Relaxed structures from a DFT study of HF adsorbed on Si(111), with one F on each top Si atom

They can include metastable forms and reference structures, such as a clean host or a free molecule. Learned potentials proposed many of the starting structures, and made any amorphous part.

A slab (F10H10Si54), relaxed in r2SCAN+rVV10 with the first 27 atoms held:
74
Lattice="11.531 0 0 -5.7655 9.9862 0 0 0 27" pbc="T T F"
H 1.922 1.11 5
H 5.766 1.11 5
H 9.609 1.11 5
H 0 4.438 5
H 3.844 4.438 5
H 7.687 4.438 5
H -1.922 7.767 5
H 1.922 7.767 5
H 5.766 7.767 5
Si 1.922 1.11 6.495
Si 5.766 1.11 6.495
Si 9.609 1.11 6.495
Si 0 4.438 6.495
Si 3.844 4.438 6.495
Si 7.687 4.438 6.495
Si -1.922 7.767 6.495
Si 1.922 7.767 6.495
Si 5.766 7.767 6.495
Si 0 0 7.28
Si 3.844 0 7.28
Si 7.687 0 7.28
Si -1.922 3.329 7.28
Si 1.922 3.329 7.28
Si 5.766 3.329 7.28
Si -3.844 6.657 7.28
Si 0 6.657 7.28
Si 3.844 6.657 7.28
Si 0.001 0 9.626
Si -1.921 3.328 9.626
Si 1.92 3.327 9.625
Si 5.767 3.345 9.636
Si 3.859 6.65 9.636
Si -0.001 6.661 9.623
Si 7.676 6.65 9.637
Si -1.918 9.983 9.623
Si 1.92 9.985 9.623
Si 0 2.218 10.416
Si 3.847 2.217 10.394
Si 7.686 2.218 10.401
Si -1.921 5.55 10.403
Si 1.923 5.55 10.395
Si -3.84 8.875 10.402
Si 0.002 8.877 10.416
Si 3.843 8.875 10.4
Si 5.768 5.548 10.498
Si 3.842 2.206 12.741
Si 7.688 2.216 12.748
Si 1.91 5.552 12.742
Si 3.842 8.877 12.748
Si -0.002 2.217 12.773
Si -1.92 5.551 12.752
Si -3.84 8.875 12.75
Si 0 8.876 12.774
Si 5.77 5.55 12.903
Si 1.925 1.104 13.516
Si 5.768 1.115 13.515
Si 9.603 1.105 13.518
Si -0.002 4.441 13.517
Si 3.802 4.413 13.515
Si -1.924 7.765 13.521
Si 1.928 7.765 13.516
Si 7.729 4.413 13.557
Si 5.766 7.814 13.556
F 1.948 1.108 15.118
F 5.759 1.142 15.119
F 9.59 1.096 15.12
F 3.623 4.307 15.126
F 7.919 4.303 15.14
F 0.014 4.458 15.119
F 1.947 7.743 15.119
F -1.931 7.761 15.123
F 5.768 8.036 15.139
F 5.704 5.515 16.113
H 4.909 5.051 16.229

A slab (F10H10Si54), relaxed in r2SCAN+rVV10 with the first 27 atoms held:
74
Lattice="11.531 0 0 -5.7655 9.9862 0 0 0 27" pbc="T T F"
H 1.922 1.11 5
H 5.766 1.11 5
H 9.609 1.11 5
H 0 4.438 5
H 3.844 4.438 5
H 7.687 4.438 5
H -1.922 7.767 5
H 1.922 7.767 5
H 5.766 7.767 5
Si 1.922 1.11 6.495
Si 5.766 1.11 6.495
Si 9.609 1.11 6.495
Si 0 4.438 6.495
Si 3.844 4.438 6.495
Si 7.687 4.438 6.495
Si -1.922 7.767 6.495
Si 1.922 7.767 6.495
Si 5.766 7.767 6.495
Si 0 0 7.28
Si 3.844 0 7.28
Si 7.687 0 7.28
Si -1.922 3.329 7.28
Si 1.922 3.329 7.28
Si 5.766 3.329 7.28
Si -3.844 6.657 7.28
Si 0 6.657 7.28
Si 3.844 6.657 7.28
Si 7.687 0 9.626
Si -1.922 3.328 9.626
Si 1.921 3.345 9.636
Si 5.769 3.327 9.625
Si 0.013 6.65 9.637
Si 3.829 6.65 9.636
Si -3.842 6.661 9.623
Si -5.763 9.984 9.623
Si -1.924 9.983 9.623
Si 0.003 2.217 10.4
Si 3.843 2.217 10.394
Si 7.69 2.218 10.416
Si -1.921 5.55 10.403
Si 5.767 5.55 10.395
Si -3.844 8.877 10.417
Si -0.001 8.875 10.403
Si 3.847 8.874 10.4
Si 1.922 5.548 10.499
Si 0.001 2.216 12.747
Si 3.847 2.206 12.741
Si 5.778 5.552 12.741
Si 3.847 8.877 12.747
Si 7.691 2.217 12.773
Si -1.922 5.551 12.751
Si -3.843 8.876 12.775
Si -0.003 8.875 12.751
Si 1.919 5.549 12.904
Si 1.922 1.115 13.515
Si 5.766 1.104 13.516
Si 9.618 1.104 13.518
Si 3.888 4.412 13.514
Si 7.692 4.441 13.517
Si -1.918 7.765 13.521
Si 5.761 7.764 13.515
Si -0.04 4.412 13.557
Si 1.924 7.814 13.557
F 1.933 1.144 15.119
F 5.743 1.109 15.119
F 9.633 1.096 15.12
F -0.234 4.297 15.139
F 4.068 4.309 15.126
F 7.677 4.458 15.119
F 5.741 7.74 15.119
F -1.909 7.759 15.124
F 1.927 8.04 15.139
F 1.981 5.513 16.095
H 2.777 5.053 16.219
